Relaxed structures from a DFT study of interstitial O near the interface of amorphous HfO2 on amorphous InGaZn4O7

They can include metastable forms and reference structures, such as a clean host or a free molecule. Learned potentials proposed many of the starting structures, and made any amorphous part.

A periodic cell (Ga11Hf40In11O158Zn44), relaxed in r2SCAN:
264
Lattice="11 0 0 0 11 0 0 0 26.5684" pbc="T T T"
O 4.377 8.595 0.154
O 10.944 7.098 0.537
O 2.943 6.456 0.678
In 1.492 2.482 0.847
O 6.769 8.951 0.918
O 9.72 9.483 0.856
Zn 7.346 7.096 1.107
Zn 0.17 10.756 1.06
O 6.185 5.532 1.306
Zn 5.922 1.767 1.414
O 1.286 4.442 1.478
Zn 2.868 8.338 1.494
O 1.861 9.931 1.527
O 5.176 10.959 1.526
In 7.994 10.492 1.58
O 10.892 1.541 2.026
Zn 4.449 6.016 1.976
Zn 3.337 0.03 2.158
Zn 10.192 7.932 2.159
O 7.834 1.423 2.305
O 2.661 1.838 2.465
Zn 5.543 9.123 2.526
O 5.463 3.205 2.592
O 8.958 4.109 2.618
Zn 6.982 4.345 2.647
Ga 9.335 2.342 2.757
O 8.454 7.248 2.752
O 4.253 7.777 2.899
Zn 1.509 5.163 3.209
O 3.488 5.388 3.597
O 0.165 6.528 3.605
O 7.063 9.947 3.577
Zn 1.021 1.818 3.711
In 3.773 3.197 3.718
O 10.284 9.186 3.891
O 4.022 10.566 4.008
In 9.113 5.697 4.061
Zn 5.814 0.233 4.388
O 1.759 3.502 4.421
Zn 8.236 8.683 4.427
O 9.988 1.873 4.505
O 7.174 4.863 4.568
O 2.229 8.348 4.582
Ga 3.636 6.991 4.655
Ga 0.439 7.972 4.73
Zn 10.16 10.939 4.729
O 5.052 2.046 5.024
O 1.299 0.288 5.092
Ga 2.771 10.026 5.168
Zn 6.397 3.358 5.391
O 8.351 7.187 5.613
O 5.111 7.388 5.7
O 10.154 4.957 5.792
Zn 1.163 4.681 5.905
Zn 6.59 6.134 6.009
Zn 9.624 3.083 6.071
O 8.918 10.372 6.11
O 2.498 6.082 6.22
O 6.031 10.873 6.392
O 0.152 7.945 6.55
Ga 1.214 1.352 6.637
O 7.822 2.427 6.701
Zn 5.37 8.999 6.743
Zn 4.706 1.348 6.783
O 5.415 4.497 6.774
Ga 7.725 0.504 6.925
O 0.521 3.014 6.909
O 3.316 9.496 6.891
In 9.579 6.55 7.235
O 2.881 1.137 7.396
Zn 10.252 9.568 7.378
Zn 2.044 7.717 7.5
Zn 3.845 5.357 7.559
O 0.052 0.366 7.676
O 7.776 5.507 7.838
In 6.695 3.641 8.313
O 6.36 8.452 8.342
O 5.237 2.074 8.53
Ga 2.696 10.489 8.477
Zn 0.651 3.867 8.702
O 10.744 5.576 8.704
O 9.402 8.385 8.748
O 7.705 0.351 8.75
O 3.419 6.961 8.784
O 1.409 9.177 8.78
O 2.588 4.203 8.953
Zn 3.329 2.425 9.248
Ga 0.228 0.944 9.425
O 5.473 5.171 9.351
In 6.992 6.658 9.386
Zn 5.742 0.542 9.589
Zn 4.623 8.306 9.569
O 4.2 10.25 9.624
O 2.035 0.824 9.813
O 10.633 2.614 9.804
In 7.772 9.455 9.83
In 10.964 8.948 10.296
Zn 8.246 1.441 10.441
O 7.3 3.196 10.425
Ga 10.336 5.931 10.436
O 10.083 10.891 10.354
In 2.935 5.729 10.481
O 4.995 5.008 10.732
O 8.493 6.162 10.821
O 6.239 8.045 10.828
O 0.694 7.08 10.96
O 6.91 0.051 11.101
O 4.022 2.087 11.094
In 3.329 0.015 11.545
Zn 5.556 3.248 11.482
O 9.026 8.881 11.513
Zn 8.405 4.335 11.612
O 3.659 7.385 11.642
O 10.43 4.591 11.718
Zn 10.74 2.661 11.762
O 1.51 9.933 11.939
O 2.292 4.72 12.238
Zn 2.014 8.123 12.248
Zn 9.483 10.67 12.245
O 9.067 1.63 12.295
Zn 2.696 2.721 12.419
Ga 5.204 8.003 12.45
Zn 8.272 7.41 12.51
O 4.753 9.791 12.605
O 0.978 1.887 12.982
Zn 6.401 10.818 12.957
Zn 0.54 5.474 13.12
O 5.106 3.957 13.295
O 6.499 7.04 13.375
O 3.676 0.937 13.499
O 8.153 4.136 13.53
Zn 1.04 10.911 13.722
O 6.524 1.635 13.805
Zn 3.454 4.977 13.821
O 1.383 7.165 13.771
Ga 8.254 2.308 13.873
Zn 6.455 5.115 13.933
O 9.528 6.685 13.855
O 10.192 10.002 13.904
O 7.148 9.586 14.286
Zn 10.708 8.144 14.35
O 2.884 3.15 14.453
Zn 4.068 10.246 14.602
Hf 4.766 2.212 14.727
O 10.879 4.301 14.654
O 4.476 8.188 14.73
O 2.166 9.729 14.897
Hf 1.043 2.692 15.019
O 9.318 1.571 15.185
Hf 9.226 5.29 15.339
Hf 2.556 7.721 15.442
Hf 8.721 10.329 15.384
O 3.025 5.749 15.525
Hf 6.467 7.858 15.513
O 0.941 0.844 15.608
O 7.207 5.906 15.585
O 4.743 0.653 16.045
O 5.01 3.739 16.11
O 8.449 8.34 16.103
O 8.148 3.773 16.217
O 0.611 7.95 16.162
O 7.515 0.481 16.538
O 10.211 10.002 16.65
O 1.761 3.308 16.831
Hf 1.28 10.268 16.881
O 5.35 6.563 17.026
O 5.858 9.095 17.014
O 9.774 6.026 17.122
Hf 8.703 2.087 17.227
Hf 3.328 4.61 17.209
O 2.871 8.766 17.212
Hf 6.553 4.72 17.38
Hf 10.066 8.026 17.479
Hf 5.83 0.06 17.682
O 1.909 0.693 18.091
O 10.208 3.516 18.068
Hf 4.45 7.912 18.203
O 10.123 1.035 18.302
O 7.213 2.862 18.334
O 2.955 6.235 18.377
Hf 0.865 2.294 18.53
O 4.867 4.283 18.554
O 7.651 5.801 18.742
O 0.304 9.375 18.658
O 8.713 8.655 18.921
O 7.474 0.278 19.01
O 4.715 9.866 18.982
O 5.066 1.481 19.22
O 2.298 3.799 19.215
Hf 9.533 5.106 19.195
O 0.244 6.815 19.318
Hf 9.335 10.594 19.57
O 5.6 7.405 19.847
Hf 4.166 3.22 20.121
Hf 1.802 5.661 20.122
Hf 7.183 1.975 20.321
Hf 7.628 7.678 20.309
O 8.62 3.623 20.389
Hf 1.044 8.768 20.392
O 0.602 1.989 20.531
O 2.367 10.307 20.564
Hf 4.33 10.957 20.57
O 10.913 4.655 20.748
O 2.703 7.554 20.678
O 8.957 1.107 20.853
O 8.944 6.389 20.949
O 5.878 3.395 21.129
O 10.849 10.335 21.06
O 3.309 1.655 21.199
O 3.541 4.975 21.22
O 8.322 9.502 21.289
O 6.138 0.504 21.439
Hf 9.98 2.729 21.584
Hf 4.662 7.356 21.689
Hf 1.557 0.708 21.853
O 4.677 9.428 21.906
O 10.931 7.965 22.06
O 6.678 7.974 22.173
O 1.373 5.905 22.334
Hf 10.184 5.883 22.49
O 5.733 5.864 22.646
O 7.841 2.518 22.682
Hf 6.563 10.026 22.729
Hf 9.859 9.851 22.851
O 10.814 1.131 22.961
O 1.699 3.216 22.955
Hf 6.524 4.05 22.988
O 1.617 9.702 22.999
O 10.273 3.924 23.218
Hf 2.919 4.643 23.166
O 3.55 7.252 23.381
O 8.252 5.465 23.455
Hf 1.523 7.69 23.456
O 4.602 3.461 23.639
O 8.258 10.866 23.57
O 2.359 0.966 23.785
O 8.816 8.243 23.777
Hf 7.082 7.06 24.103
O 5.705 0.576 24.239
Hf 0.511 2.449 24.501
O 10.939 6.705 24.469
O 6.035 8.873 24.518
Hf 7.741 1.489 24.663
O 10.762 9.657 24.733
Hf 4.05 1.857 24.858
Zn 9.116 4.128 24.918
O 2.439 5.65 24.879
O 7.161 3.555 24.986
Hf 1.825 10.408 24.998
O 9.524 2.074 25.128
O 5.574 6.095 25.259
O 2.13 8.392 25.281
Hf 3.885 7.141 25.493
O 2.377 2.899 25.574
Hf 9.837 8.078 25.636
O 10.961 4.092 25.745
O 3.644 0.004 25.781
O 8.175 6.981 25.906
O 0.81 0.856 26.053
Hf 5.541 10.16 26.08
O 7.264 0.38 26.328
Zn 5.882 4.381 26.272
O 5.08 2.587 26.39
Hf 1.079 5.614 26.421

A periodic cell (Ga11Hf40In11O158Zn44, charge -1, net moment 1 μB), relaxed in r2SCAN:
264
Lattice="11 0 0 0 11 0 0 0 26.5684" pbc="T T T"
O 4.383 8.587 0.109
O 10.928 7.101 0.549
O 2.933 6.45 0.65
In 1.465 2.519 0.83
O 6.747 8.951 0.923
O 9.698 9.48 0.875
Zn 0.115 10.791 1.048
Zn 7.323 7.096 1.113
O 6.16 5.535 1.299
O 1.868 9.964 1.307
Zn 5.886 1.774 1.438
Zn 2.857 8.352 1.442
O 1.259 4.474 1.458
O 5.162 10.96 1.498
In 7.97 10.488 1.599
O 10.84 1.571 2
Zn 4.417 5.998 1.966
Zn 3.307 0.044 2.099
Zn 10.146 7.914 2.18
O 7.786 1.436 2.279
O 2.617 1.839 2.441
Zn 5.51 9.132 2.53
O 5.379 3.231 2.561
O 8.879 4.125 2.647
Zn 6.904 4.35 2.688
Ga 9.279 2.36 2.756
O 8.4 7.255 2.77
O 4.204 7.785 2.857
Zn 1.458 5.175 3.203
O 3.443 5.39 3.571
O 0.096 6.516 3.624
O 7.022 9.957 3.577
Zn 0.966 1.826 3.687
In 3.72 3.194 3.732
O 10.243 9.18 3.892
O 3.974 10.566 3.955
In 9.018 5.712 4.101
Zn 5.761 0.227 4.395
O 1.691 3.507 4.397
O 9.932 1.877 4.491
O 2.171 8.374 4.529
Zn 8.194 8.716 4.474
O 7.068 4.879 4.604
Ga 3.567 7.009 4.608
Ga 0.393 7.962 4.746
Zn 10.124 10.946 4.708
O 5.019 2.044 5.02
O 1.259 0.3 5.057
Ga 2.734 10.039 5.143
Zn 6.365 3.349 5.467
O 8.256 7.207 5.655
O 5.029 7.38 5.681
O 10.02 4.961 5.833
Zn 1.011 4.683 5.857
Zn 9.537 3.063 6.087
O 2.358 6.089 6.102
Zn 6.5 6.139 6.072
O 8.866 10.377 6.079
O 5.979 10.826 6.393
Ga 1.179 1.363 6.603
O 0.093 7.952 6.561
O 7.752 2.413 6.718
Zn 4.681 1.328 6.78
O 5.32 4.47 6.847
Zn 5.305 8.954 6.787
Ga 7.666 0.496 6.918
O 0.443 3.004 6.887
O 3.272 9.514 6.868
In 9.446 6.578 7.301
Zn 10.187 9.587 7.348
O 2.845 1.151 7.369
Zn 3.675 5.304 7.356
Zn 1.955 7.707 7.482
O 0.075 0.331 7.669
O 7.586 5.565 7.923
In 6.564 3.681 8.415
O 5.217 2.029 8.531
O 6.178 8.367 8.474
Ga 2.672 10.518 8.464
O 3.405 6.867 8.595
O 7.687 0.278 8.739
Zn 0.613 3.891 8.669
O 10.677 5.579 8.682
O 9.378 8.416 8.725
O 1.468 9.151 8.829
O 2.566 4.158 8.863
Zn 3.315 2.398 9.213
Ga 0.235 0.97 9.401
Zn 4.417 8.329 9.474
Zn 5.778 0.515 9.592
In 6.736 6.516 9.577
O 4.187 10.291 9.63
O 2.038 0.848 9.812
O 10.622 2.629 9.785
In 7.758 9.384 9.836
O 5.322 4.983 10.039
In 3.23 5.604 10.323
In 10.954 8.976 10.276
Zn 8.277 1.413 10.414
O 7.356 3.17 10.424
Ga 10.331 5.948 10.427
O 10.1 10.934 10.353
O 8.487 6.109 10.825
O 0.645 7.125 10.935
O 6.514 8.024 11.024
O 6.947 0.033 11.118
O 4.04 2.206 11.077
O 3.784 7.502 11.239
Zn 5.556 3.453 11.364
O 9.107 8.896 11.517
In 3.369 0.075 11.554
Zn 8.473 4.298 11.62
Zn 10.779 2.646 11.738
O 10.511 4.591 11.702
O 1.618 9.929 11.978
Zn 2.097 8.049 12.09
O 2.492 4.853 12.181
Zn 9.475 10.687 12.234
O 9.103 1.649 12.305
Zn 2.747 2.833 12.403
Zn 8.206 7.43 12.427
Ga 5.213 8.037 12.38
O 4.783 9.819 12.698
O 1.048 1.942 12.97
Zn 0.659 5.464 13.023
Zn 6.46 10.828 12.98
O 5.191 4.058 13.231
O 3.724 1.026 13.489
O 6.475 7.115 13.482
O 8.229 4.149 13.558
O 1.298 7.205 13.642
Zn 1.086 10.915 13.706
O 6.579 1.65 13.844
O 3.937 7.521 13.845
Ga 8.303 2.321 13.878
Zn 3.578 5.14 13.858
Zn 6.551 5.173 13.938
O 9.4 6.716 13.88
O 10.237 10.051 13.891
Zn 10.635 8.152 14.188
O 7.252 9.616 14.316
O 2.957 3.27 14.421
O 10.972 4.35 14.631
Zn 4.047 10.385 14.62
Hf 4.831 2.297 14.695
O 2.211 9.753 14.934
Hf 1.137 2.741 14.996
O 4.52 8.249 15.004
O 9.357 1.574 15.202
Hf 9.301 5.301 15.333
Hf 2.401 7.701 15.388
Hf 8.812 10.387 15.4
Hf 6.655 7.877 15.533
O 1.02 0.889 15.593
O 2.963 5.772 15.625
O 7.286 5.91 15.629
O 4.775 0.743 16.039
O 0.519 7.827 16.044
O 5.057 3.807 16.093
O 8.203 3.789 16.229
O 8.512 8.388 16.176
O 7.566 0.49 16.568
O 10.317 9.996 16.627
O 1.808 3.313 16.842
O 5.839 9.13 16.944
Hf 1.346 10.322 16.9
O 5.424 6.561 17.054
Hf 8.744 2.116 17.237
Hf 3.35 4.631 17.248
O 9.78 6.024 17.167
O 2.8 8.725 17.217
Hf 6.588 4.743 17.384
Hf 10.135 8.023 17.504
Hf 5.854 0.088 17.668
O 1.971 0.727 18.111
O 10.238 3.521 18.087
Hf 4.454 7.928 18.142
O 10.154 1.025 18.298
O 7.243 2.864 18.341
Hf 0.89 2.312 18.539
O 3.003 6.243 18.45
O 4.904 4.271 18.563
O 0.358 9.38 18.65
O 7.658 5.831 18.787
O 8.747 8.656 18.928
O 4.705 9.886 18.934
O 7.471 0.265 19.033
O 5.083 1.489 19.216
O 2.317 3.808 19.228
Hf 9.55 5.124 19.207
O 0.266 6.832 19.315
Hf 9.338 10.6 19.582
O 5.587 7.447 19.823
Hf 4.186 3.218 20.126
Hf 1.813 5.665 20.152
Hf 7.197 1.982 20.327
Hf 7.634 7.664 20.283
O 8.636 3.636 20.395
Hf 1.055 8.775 20.403
O 0.622 1.987 20.529
O 2.382 10.306 20.592
Hf 4.344 10.952 20.554
O 10.933 4.663 20.744
O 8.974 1.123 20.846
O 2.679 7.55 20.762
O 8.965 6.4 20.959
O 5.892 3.398 21.133
O 10.858 10.334 21.061
O 3.334 1.648 21.207
O 3.547 4.963 21.243
O 8.333 9.508 21.289
O 6.146 0.509 21.432
Hf 10.003 2.741 21.581
Hf 4.677 7.348 21.677
Hf 1.574 0.718 21.876
O 4.704 9.424 21.88
O 10.951 7.955 22.061
O 6.698 7.964 22.153
O 1.377 5.874 22.355
Hf 10.183 5.898 22.516
O 5.756 5.86 22.625
O 7.845 2.519 22.677
Hf 6.596 10.017 22.699
O 1.687 3.156 22.909
Hf 9.893 9.845 22.867
O 10.81 1.128 22.954
Hf 6.53 4.047 22.998
O 1.579 9.706 23.034
O 10.282 3.93 23.215
Hf 2.897 4.587 23.169
O 3.591 7.289 23.39
Hf 1.561 7.681 23.441
O 8.264 5.46 23.469
O 4.605 3.45 23.629
O 8.278 10.861 23.558
O 2.348 0.944 23.816
O 8.85 8.222 23.763
Hf 7.095 7.064 24.095
O 5.721 0.582 24.227
Hf 0.508 2.43 24.5
O 10.956 6.711 24.478
O 6.08 8.883 24.495
Hf 7.742 1.473 24.66
O 2.444 5.647 24.849
O 10.739 9.69 24.778
Hf 4.058 1.844 24.854
Zn 9.121 4.113 24.919
O 7.166 3.545 24.989
O 9.526 2.073 25.123
Hf 1.824 10.391 25.063
O 5.591 6.078 25.238
O 2.114 8.361 25.282
O 2.386 2.914 25.546
Hf 3.899 7.118 25.478
O 10.972 4.09 25.734
Hf 9.837 8.088 25.651
O 3.665 -0.001 25.767
O 8.165 7.006 25.91
O 0.801 0.888 26.051
Hf 5.56 10.154 26.066
O 7.293 0.345 26.306
Zn 5.892 4.369 26.281
O 5.088 2.574 26.379
Hf 1.073 5.64 26.395

A periodic cell (Ga11Hf40In11O158Zn44), relaxed in HSE06:
264
Lattice="11 0 0 0 11 0 0 0 26.5684" pbc="T T T"
O 4.382 8.586 0.112
O 10.936 7.098 0.543
O 2.93 6.456 0.641
In 1.475 2.506 0.823
O 6.755 8.94 0.914
O 9.702 9.48 0.884
Zn 0.138 10.779 1.038
Zn 7.33 7.079 1.095
O 6.155 5.525 1.309
Zn 5.904 1.758 1.407
O 1.272 4.458 1.441
Zn 2.847 8.349 1.421
O 1.855 9.953 1.43
O 5.157 10.948 1.5
In 7.966 10.478 1.569
O 10.865 1.57 2.004
Zn 4.413 6.023 1.957
Zn 3.312 0.047 2.128
Zn 10.158 7.905 2.172
O 7.822 1.403 2.274
O 2.628 1.852 2.437
Zn 5.51 9.128 2.499
O 5.417 3.184 2.588
Ga 9.299 2.341 2.744
O 8.889 4.101 2.666
Zn 6.91 4.346 2.687
O 8.421 7.221 2.772
O 4.197 7.792 2.869
Zn 1.479 5.16 3.18
O 3.46 5.385 3.574
O 0.112 6.49 3.647
O 7.026 9.935 3.568
Zn 0.985 1.823 3.688
In 3.738 3.187 3.707
O 10.242 9.156 3.917
O 3.967 10.576 3.992
In 9.037 5.681 4.1
Zn 5.762 0.201 4.403
O 1.724 3.501 4.396
Zn 8.196 8.647 4.398
O 9.946 1.866 4.484
O 7.089 4.862 4.609
Ga 3.578 7.008 4.601
O 2.171 8.358 4.578
Zn 10.116 10.933 4.711
Ga 0.393 7.938 4.76
O 5.008 2.057 5.032
O 1.264 0.299 5.076
Ga 2.726 10.03 5.158
Zn 6.361 3.347 5.476
O 8.271 7.182 5.652
O 5.028 7.37 5.686
O 10.027 4.943 5.835
Zn 1.024 4.662 5.851
Zn 6.509 6.135 6.05
Zn 9.549 3.043 6.078
O 2.364 6.07 6.122
O 8.881 10.424 6.109
O 5.987 10.833 6.398
Ga 1.184 1.344 6.625
O 0.082 7.932 6.571
O 7.755 2.414 6.734
Zn 4.672 1.32 6.776
Zn 5.3 8.95 6.792
Ga 7.661 0.504 6.942
O 0.455 2.987 6.892
O 5.344 4.483 6.864
O 3.272 9.517 6.882
In 9.45 6.556 7.292
Zn 10.17 9.576 7.342
O 2.848 1.138 7.386
Zn 3.694 5.319 7.371
Zn 1.969 7.696 7.496
O 0.107 0.303 7.695
O 7.604 5.545 7.952
In 6.557 3.687 8.423
O 5.229 2.038 8.519
O 6.196 8.35 8.45
Ga 2.667 10.497 8.484
O 3.428 6.862 8.623
Zn 0.616 3.888 8.679
O 10.658 5.57 8.692
O 9.346 8.407 8.716
O 7.675 0.267 8.755
O 1.465 9.13 8.843
O 2.573 4.156 8.886
Zn 3.316 2.385 9.217
Ga 0.255 0.946 9.422
Zn 4.459 8.319 9.525
Zn 5.756 0.528 9.6
In 6.75 6.509 9.573
O 4.187 10.281 9.639
O 2.054 0.828 9.82
O 10.66 2.606 9.791
In 7.718 9.378 9.834
O 5.341 4.98 10.027
In 10.902 8.953 10.232
In 3.26 5.591 10.333
Zn 8.251 1.395 10.44
O 7.354 3.166 10.404
Ga 10.304 5.944 10.431
O 10.122 10.908 10.361
O 8.465 6.109 10.835
O 0.572 7.151 10.955
O 6.421 8.023 10.963
O 6.921 0.024 11.116
O 4.056 2.184 11.066
O 3.759 7.473 11.266
Zn 5.555 3.444 11.367
O 9.045 8.895 11.485
In 3.374 0.057 11.567
Zn 8.47 4.29 11.62
Zn 10.777 2.641 11.746
O 10.501 4.586 11.686
O 1.64 9.939 11.995
Zn 2.067 8.052 12.086
O 2.497 4.835 12.159
Zn 9.485 10.662 12.231
O 9.098 1.638 12.295
Zn 2.766 2.815 12.41
Ga 5.199 8.021 12.391
Zn 8.229 7.427 12.456
O 4.777 9.802 12.701
O 1.059 1.947 12.964
Zn 0.637 5.458 13.032
Zn 6.442 10.824 12.989
O 5.193 4.065 13.219
O 3.751 1.024 13.472
O 8.221 4.134 13.545
O 6.495 7.121 13.46
O 1.314 7.189 13.646
Zn 1.084 10.897 13.717
O 6.58 1.651 13.832
Ga 8.303 2.313 13.875
Zn 3.564 5.121 13.857
Zn 6.557 5.171 13.943
O 9.426 6.696 13.88
O 3.964 7.507 13.871
O 10.231 10.029 13.883
Zn 10.653 8.135 14.225
O 7.264 9.619 14.317
O 2.966 3.251 14.422
O 10.964 4.33 14.625
Zn 4.039 10.387 14.628
Hf 4.841 2.296 14.699
O 2.218 9.738 14.941
Hf 1.141 2.729 14.993
O 4.528 8.224 14.996
O 9.348 1.566 15.194
Hf 9.304 5.293 15.349
Hf 2.414 7.689 15.396
Hf 8.819 10.383 15.408
Hf 6.665 7.88 15.536
O 1.024 0.877 15.577
O 2.958 5.757 15.622
O 7.296 5.913 15.62
O 4.787 0.739 16.03
O 5.063 3.811 16.082
O 0.535 7.817 16.055
O 8.198 3.789 16.224
O 8.526 8.384 16.168
O 7.576 0.484 16.575
O 10.331 9.984 16.618
O 1.798 3.307 16.834
O 5.856 9.127 16.948
Hf 1.355 10.314 16.903
O 5.441 6.563 17.051
Hf 8.742 2.117 17.237
Hf 3.344 4.622 17.247
O 9.787 6.023 17.174
O 2.816 8.719 17.214
Hf 6.583 4.742 17.382
Hf 10.144 8.023 17.509
Hf 5.862 0.085 17.668
O 1.963 0.734 18.098
O 10.232 3.514 18.079
Hf 4.47 7.928 18.137
O 10.146 1.023 18.295
O 7.244 2.86 18.336
O 3.011 6.238 18.443
Hf 0.884 2.313 18.534
O 4.9 4.257 18.549
O 0.366 9.381 18.642
O 7.658 5.826 18.785
O 8.757 8.656 18.929
O 4.712 9.885 18.927
O 7.468 0.261 19.035
O 5.089 1.483 19.216
O 2.319 3.808 19.21
Hf 9.534 5.108 19.212
O 0.288 6.851 19.328
Hf 9.335 10.601 19.582
O 5.594 7.451 19.826
Hf 4.183 3.213 20.119
Hf 1.822 5.669 20.142
Hf 7.189 1.974 20.324
Hf 7.639 7.665 20.282
O 8.634 3.624 20.392
Hf 1.055 8.767 20.397
O 0.615 1.989 20.525
Hf 4.345 10.949 20.546
O 2.384 10.301 20.583
O 10.928 4.665 20.736
O 8.967 1.117 20.846
O 2.681 7.546 20.762
O 8.969 6.395 20.946
O 5.888 3.393 21.126
O 10.854 10.325 21.053
O 3.327 1.642 21.183
O 3.539 4.948 21.232
O 8.333 9.503 21.289
O 6.14 0.503 21.432
Hf 9.996 2.728 21.578
Hf 4.681 7.358 21.676
Hf 1.571 0.712 21.855
O 4.707 9.422 21.877
O 10.948 7.951 22.063
O 6.701 7.961 22.151
O 1.375 5.875 22.349
Hf 10.191 5.886 22.493
O 5.75 5.864 22.634
O 7.837 2.513 22.675
Hf 6.591 10.014 22.699
O 10.82 1.128 22.948
O 1.692 3.17 22.927
Hf 9.886 9.837 22.857
Hf 6.526 4.047 22.985
O 1.575 9.703 23.011
O 10.28 3.924 23.203
Hf 2.903 4.599 23.161
O 3.582 7.274 23.379
Hf 1.554 7.677 23.433
O 8.263 5.462 23.452
O 4.602 3.453 23.629
O 8.274 10.854 23.56
O 2.365 0.944 23.786
O 8.845 8.228 23.77
Hf 7.099 7.061 24.091
O 5.719 0.577 24.231
Hf 0.507 2.436 24.493
O 10.962 6.71 24.475
O 6.068 8.877 24.489
Hf 7.741 1.474 24.645
Hf 4.055 1.844 24.849
O 2.449 5.651 24.85
O 10.75 9.676 24.765
Zn 9.117 4.11 24.9
O 7.161 3.543 24.972
Hf 1.823 10.399 25.009
O 9.522 2.075 25.114
O 5.592 6.093 25.246
O 2.13 8.38 25.262
Hf 3.896 7.127 25.466
O 2.381 2.898 25.551
Hf 9.845 8.08 25.639
O 10.971 4.089 25.725
O 3.656 10.995 25.756
O 8.18 6.992 25.902
O 0.812 0.876 26.042
Hf 5.551 10.152 26.056
O 7.271 0.357 26.308
Zn 5.885 4.374 26.26
O 5.08 2.58 26.375
Hf 1.072 5.63 26.381
